Relaxed structures from a DFT study of one H2 molecule in amorphous Al3O3N

They can include metastable forms, forms that only their symmetry keeps from distorting, and reference structures, such as a clean host or a free molecule. Many lattices were held, and may come from another functional. Learned potentials proposed many of the starting structures, and made any amorphous part.

A cell of the film with one added H2 (48 Al, 2 H, 16 N and 48 O atoms), relaxed in r2SCAN+rVV10:
114
Lattice="10.7521 0.0574 -0.0054 0.0575 10.6092 -0.0894 -0.0056 -0.0897 10.7715" pbc="T T T"
H 0.393 5.343 0.108
Al 10.288 10.412 0.112
Al 5.244 0.333 0.288
O 6.846 1.049 0.606
O 8.489 3.999 0.65
O 0.203 8.548 0.628
Al 7.066 2.811 0.673
H 0.603 5.738 0.708
O 8.889 6.723 0.651
O 4.34 7.021 0.794
O 5.859 9.459 1.011
O 4.067 1.279 1.286
Al 2.513 0.347 1.35
Al 5.533 5.58 1.447
O 9.211 0.266 1.581
Al 1.384 2.985 1.748
N 2.945 3.994 1.748
O 3.065 9.301 1.684
Al 7.48 10.311 1.669
N 5.907 3.665 1.807
Al 4.657 8.438 1.83
Al 1.445 8.427 1.85
Al 4.339 2.811 2.232
Al 9.085 4.171 2.27
O 6.692 6.602 2.331
O 1.757 6.821 2.299
Al 8.367 7.119 2.335
O 8.413 8.854 2.425
O 0.047 3.737 2.519
O 1.791 1.458 2.578
Al 2.774 5.557 2.864
O 0.739 9.683 2.87
O 4.472 5.858 3.078
Al 9.703 10.024 3.071
O 6.725 0.344 3.232
O 8.229 2.952 3.196
N 9.245 5.744 3.324
O 5.183 8.482 3.541
Al 6.515 3.316 3.657
Al 1.047 0.544 3.971
O 10.1 1.07 3.957
O 4.83 2.596 3.965
Al 10.746 4.867 3.971
Al 5.775 6.726 4.042
Al 5.729 10.07 4.161
N 1.711 5.183 4.481
Al 9.054 2.25 4.681
N 6.616 4.82 4.674
O 7.437 7.43 4.724
O 9.599 9.316 4.727
O 4.119 0.18 4.809
Al 8.136 5.79 4.819
O 10.088 3.703 5.181
O 2.933 7.852 5.211
O 2.22 2.09 5.327
Al 4.096 1.985 5.476
O 7.529 2.078 5.541
Al 8.099 8.851 5.518
Al 3.113 9.572 5.49
N 1.425 10.244 5.477
Al 2.209 3.844 5.637
Al 1.742 6.669 5.573
O 6.714 9.985 5.689
O 5.137 6.565 5.793
Al 5.431 4.829 6.061
Al 10.722 9.261 6.234
N 3.858 3.937 6.36
O 8.911 5.796 6.398
O 0.35 7.367 6.375
Al 6.752 0.973 6.62
Al 1.325 1.082 6.68
O 10.441 1.673 6.733
Al 4.034 7.385 6.816
O 5.033 1.464 6.993
Al 10.388 3.406 6.97
O 4.052 9.198 6.98
N 9.009 8.794 7.114
O 1.308 4.01 7.206
O 2.514 6.409 7.263
O 6.3 4.562 7.615
Al 9.469 7.073 7.558
Al 8.044 4.905 7.686
O 1.018 9.324 7.892
Al 2.943 4.536 7.988
O 7.709 0.696 8.1
N 9.136 3.62 8.214
Al 1.358 7.608 8.213
N 2.115 1.204 8.312
Al 3.943 1.55 8.522
Al 4.985 9.143 8.503
Al 8.205 9.629 8.492
N 4.757 7.248 8.567
N 8.161 6.376 8.822
Al 8.514 2.098 8.925
O 10.678 6.984 8.926
O 6.683 8.842 8.887
Al 2.253 10.024 9.133
N 4.009 3.297 9.247
Al 5.727 4.029 9.242
Al 6.45 6.977 9.162
N 4.258 -0.039 9.523
O 2.462 8.204 9.524
Al 0.864 1.6 9.688
O 6.939 2.79 9.656
O 2.695 5.412 9.66
O 9.861 1.294 9.807
O 9.149 9.273 9.92
Al 3.603 6.923 9.955
N 6.205 5.449 10.391
Al 8.075 5.388 10.442
Al 9.848 7.67 10.355
Al 2.869 3.918 10.614
N 1.317 0.141 10.742
O 1.336 2.965 10.711

A cell of the film with one added H2 (48 Al, 2 H, 16 N and 48 O atoms), relaxed in r2SCAN+rVV10:
114
Lattice="10.7521 0.0574 -0.0054 0.0575 10.6092 -0.0894 -0.0056 -0.0897 10.7715" pbc="T T T"
Al 10.287 10.427 0.111
Al 5.255 0.326 0.287
O 6.855 1.045 0.613
O 8.485 3.974 0.636
O 0.206 8.583 0.619
Al 7.055 2.807 0.665
O 8.959 6.665 0.653
O 4.363 7.026 0.773
O 5.881 9.454 1.009
O 4.082 1.281 1.284
Al 2.524 0.362 1.356
Al 5.542 5.584 1.434
O 9.219 0.272 1.592
Al 1.381 2.987 1.736
N 2.943 3.991 1.736
O 3.091 9.313 1.659
Al 7.499 10.298 1.669
N 5.904 3.67 1.801
Al 1.476 8.447 1.803
Al 4.675 8.435 1.819
Al 4.336 2.815 2.224
O 1.804 6.818 2.184
Al 9.07 4.151 2.259
O 6.7 6.607 2.318
Al 8.385 7.094 2.323
O 8.462 8.829 2.408
O 0.035 3.73 2.499
O 1.807 1.474 2.585
Al 2.775 5.557 2.836
O 0.772 9.698 2.856
O 4.474 5.859 3.062
Al 9.726 10.024 3.072
O 6.756 0.305 3.246
O 8.214 2.935 3.191
N 9.229 5.711 3.324
O 5.181 8.478 3.537
Al 6.505 3.329 3.645
H 0.673 7.303 3.771
Al 1.065 0.556 3.982
O 10.112 1.068 3.964
O 4.832 2.593 3.957
Al 10.732 4.831 3.967
Al 5.774 6.727 4.036
Al 5.729 10.061 4.166
H 0.187 7.631 4.25
N 1.697 5.185 4.461
Al 9.038 2.233 4.67
N 6.612 4.822 4.674
O 7.44 7.431 4.725
O 9.602 9.326 4.746
O 4.116 0.178 4.807
Al 8.132 5.789 4.82
O 10.08 3.675 5.18
O 2.92 7.85 5.21
O 2.212 2.089 5.319
Al 4.094 1.991 5.474
Al 8.094 8.852 5.529
Al 3.109 9.569 5.492
N 1.422 10.245 5.493
O 7.531 2.064 5.554
Al 2.203 3.851 5.624
Al 1.69 6.695 5.551
O 6.701 9.976 5.702
O 5.131 6.567 5.783
Al 5.421 4.833 6.057
Al 10.707 9.301 6.292
N 3.851 3.935 6.35
O 8.926 5.802 6.394
O 0.355 7.391 6.473
Al 6.743 0.965 6.629
Al 1.333 1.089 6.691
O 10.444 1.657 6.767
Al 4.016 7.374 6.806
O 5.027 1.468 6.994
Al 10.378 3.393 6.971
O 4.036 9.19 6.983
N 8.995 8.799 7.131
O 1.296 4.008 7.191
O 2.502 6.401 7.251
O 6.296 4.566 7.607
Al 9.474 7.077 7.579
Al 8.041 4.91 7.674
O 0.991 9.356 7.933
Al 2.922 4.558 7.978
O 7.695 0.69 8.112
N 9.121 3.618 8.213
Al 1.341 7.62 8.215
N 2.119 1.221 8.322
Al 3.945 1.563 8.527
Al 4.967 9.131 8.506
Al 8.184 9.624 8.511
N 4.745 7.23 8.56
N 8.157 6.378 8.815
Al 8.502 2.094 8.926
O 6.664 8.831 8.897
O 10.678 6.983 8.964
Al 2.252 10.044 9.145
N 3.997 3.32 9.24
Al 5.722 4.035 9.235
Al 6.441 6.967 9.16
N 4.261 -0.035 9.523
O 2.464 8.221 9.518
O 6.917 2.778 9.649
Al 0.857 1.621 9.689
O 2.655 5.429 9.665
O 9.854 1.294 9.808
O 9.123 9.275 9.945
Al 3.588 6.926 9.952
N 6.223 5.443 10.387
Al 8.097 5.369 10.423
Al 9.851 7.682 10.372
Al 2.85 3.935 10.604
O 1.303 3.005 10.702
N 1.321 0.171 10.753

A cell of the film with one added H2 (48 Al, 2 H, 16 N and 48 O atoms), relaxed in r2SCAN+rVV10:
114
Lattice="10.7521 0.0574 -0.0054 0.0575 10.6092 -0.0894 -0.0056 -0.0897 10.7715" pbc="T T T"
Al 10.249 10.348 0.096
Al 5.189 0.334 0.305
O 6.802 1.03 0.618
O 0.158 8.526 0.606
Al 7.024 2.796 0.719
O 8.447 3.985 0.706
O 8.899 6.666 0.701
O 4.292 7.005 0.819
H 10.202 2.328 1.03
O 5.794 9.443 1.013
O 4.024 1.265 1.319
Al 2.469 0.339 1.357
Al 5.488 5.546 1.496
O 9.139 0.162 1.564
H 10.106 1.857 1.609
O 3.002 9.286 1.693
Al 7.403 10.273 1.684
Al 1.295 2.973 1.762
N 2.899 3.956 1.778
Al 1.39 8.39 1.841
Al 4.596 8.425 1.847
N 5.882 3.636 1.866
Al 4.307 2.796 2.279
Al 9.064 4.191 2.33
O 1.698 6.78 2.272
O 6.643 6.584 2.359
Al 8.317 7.095 2.365
O 0.067 3.903 2.543
O 8.324 8.823 2.473
O 1.732 1.434 2.59
Al 2.718 5.535 2.871
O 0.667 9.625 2.88
O 4.418 5.841 3.098
Al 9.633 9.983 3.083
O 6.648 0.336 3.235
O 8.252 2.949 3.258
N 9.182 5.774 3.384
O 5.128 8.471 3.554
Al 6.525 3.243 3.747
O 10.053 1.057 3.91
Al 0.987 0.491 3.955
O 4.798 2.575 4.012
Al 10.72 4.96 4.004
Al 5.715 6.711 4.07
Al 5.66 10.062 4.175
N 1.693 5.214 4.519
N 6.565 4.795 4.715
O 4.055 0.173 4.84
Al 9.094 2.235 4.779
O 7.356 7.416 4.784
O 9.531 9.322 4.754
Al 8.071 5.781 4.866
O 10.067 3.771 5.194
O 2.887 7.872 5.244
O 2.17 2.109 5.347
Al 4.034 1.985 5.505
O 7.475 2.076 5.523
Al 8.032 8.843 5.541
Al 3.05 9.584 5.537
N 1.355 10.25 5.494
Al 1.71 6.683 5.608
Al 2.162 3.861 5.662
O 6.653 9.986 5.7
O 5.066 6.549 5.817
Al 5.377 4.819 6.096
Al 10.664 9.244 6.252
N 3.805 3.932 6.404
O 8.849 5.79 6.449
O 0.292 7.356 6.383
Al 6.694 0.976 6.619
O 10.335 1.728 6.591
Al 1.235 1.119 6.654
Al 3.989 7.386 6.85
O 4.98 1.464 7.014
Al 10.333 3.46 6.976
O 3.99 9.2 7.024
N 8.952 8.784 7.133
O 1.257 4.013 7.237
O 2.466 6.416 7.297
Al 9.422 7.067 7.585
O 6.246 4.566 7.66
Al 7.988 4.905 7.739
O 0.963 9.304 7.909
Al 2.889 4.531 8.026
O 7.648 0.693 8.1
N 9.082 3.604 8.23
Al 1.315 7.595 8.248
N 2.029 1.209 8.298
Al 3.871 1.555 8.531
Al 4.925 9.14 8.544
Al 8.145 9.623 8.504
N 4.709 7.241 8.603
Al 8.449 2.086 8.938
N 8.122 6.378 8.883
O 10.642 6.943 8.943
O 6.624 8.843 8.918
Al 2.195 10.022 9.137
Al 6.399 6.971 9.21
N 3.954 3.292 9.277
Al 5.675 4.018 9.282
N 4.188 -0.029 9.542
O 2.419 8.207 9.548
Al 0.813 1.603 9.703
O 6.898 2.787 9.695
O 2.63 5.409 9.7
O 9.812 1.25 9.761
O 9.092 9.229 9.918
Al 3.548 6.916 9.989
N 6.159 5.433 10.435
Al 9.787 7.626 10.357
Al 8.027 5.365 10.495
N 1.267 0.141 10.749
O 1.278 2.99 10.708
Al 2.821 3.913 10.651

A cell of the film with one added H2 (48 Al, 2 H, 16 N and 48 O atoms), relaxed in r2SCAN+rVV10:
114
Lattice="10.7521 0.0574 -0.0054 0.0575 10.6092 -0.0894 -0.0056 -0.0897 10.7715" pbc="T T T"
Al 10.323 10.406 0.107
Al 5.253 0.341 0.318
O 8.493 3.937 0.631
O 9.061 6.556 0.587
O 0.277 8.563 0.554
O 6.854 1.03 0.708
Al 7.049 2.803 0.676
O 4.382 7.042 0.748
O 5.863 9.466 1.06
O 4.078 1.295 1.32
Al 2.52 0.36 1.362
Al 5.568 5.617 1.383
O 9.233 0.271 1.565
Al 7.572 10.155 1.585
Al 1.366 2.985 1.72
N 2.901 4.022 1.72
O 3.066 9.31 1.691
N 5.864 3.72 1.751
Al 1.44 8.433 1.843
Al 4.639 8.428 1.838
Al 4.287 2.881 2.216
Al 9.095 4.159 2.245
Al 8.454 7.016 2.235
O 8.62 8.717 2.198
O 6.747 6.593 2.294
O 1.765 6.83 2.277
O 0.043 3.723 2.516
O 1.777 1.47 2.579
H 6.131 1.769 2.848
Al 2.773 5.568 2.847
O 0.711 9.687 2.848
O 4.481 5.883 3.024
Al 9.652 10.009 3.068
H 6.624 1.295 3.21
O 8.201 3.001 3.203
N 9.261 5.715 3.318
O 7.21 10.449 3.313
O 5.164 8.441 3.545
Al 6.453 3.415 3.589
Al 1.006 0.534 3.945
O 10.066 1.067 3.971
O 4.683 2.799 3.981
Al 10.749 4.836 3.981
Al 5.789 6.709 4.021
Al 5.821 9.933 4.236
N 1.713 5.191 4.476
Al 9.014 2.263 4.66
N 6.616 4.863 4.666
O 7.436 7.464 4.716
O 9.619 9.285 4.713
O 4.233 0.198 4.77
Al 8.146 5.83 4.792
O 10.086 3.672 5.195
O 2.94 7.887 5.197
O 2.249 2.114 5.369
Al 4.108 2.028 5.478
O 7.512 2.021 5.538
Al 8.122 8.868 5.526
Al 3.154 9.611 5.455
N 1.455 10.275 5.452
Al 1.756 6.692 5.553
Al 2.224 3.869 5.651
O 5.136 6.587 5.772
O 6.693 9.937 5.817
Al 5.426 4.858 6.062
Al 10.745 9.28 6.22
N 3.858 3.988 6.397
O 8.946 5.803 6.359
O 0.37 7.39 6.362
Al 6.738 0.962 6.662
Al 1.354 1.097 6.686
O 10.473 1.676 6.824
Al 4.045 7.414 6.801
O 5.03 1.496 7.003
Al 10.391 3.411 6.994
O 4.064 9.229 6.969
N 9.043 8.814 7.115
O 1.302 4.045 7.212
O 2.526 6.444 7.25
Al 9.504 7.085 7.532
O 6.316 4.555 7.595
Al 8.05 4.93 7.637
O 1.032 9.358 7.878
Al 2.938 4.582 7.991
O 7.716 0.696 8.126
N 9.117 3.647 8.241
Al 1.378 7.641 8.192
N 2.144 1.22 8.32
Al 3.957 1.583 8.541
N 4.783 7.259 8.544
Al 5.008 9.162 8.496
Al 8.226 9.625 8.498
N 8.186 6.399 8.769
Al 8.519 2.098 8.937
O 10.714 6.985 8.903
O 6.7 8.851 8.916
Al 6.482 6.982 9.145
Al 2.273 10.056 9.127
Al 5.738 4.035 9.23
N 4.004 3.337 9.26
N 4.297 -0.015 9.533
O 2.498 8.245 9.49
Al 0.867 1.621 9.673
O 6.908 2.747 9.662
O 2.669 5.459 9.659
O 9.869 1.288 9.803
Al 3.616 6.952 9.925
O 9.147 9.257 9.943
Al 8.16 5.31 10.339
Al 9.896 7.656 10.341
N 6.274 5.456 10.351
Al 2.835 3.96 10.599
N 1.343 0.179 10.74
O 1.292 3.016 10.684
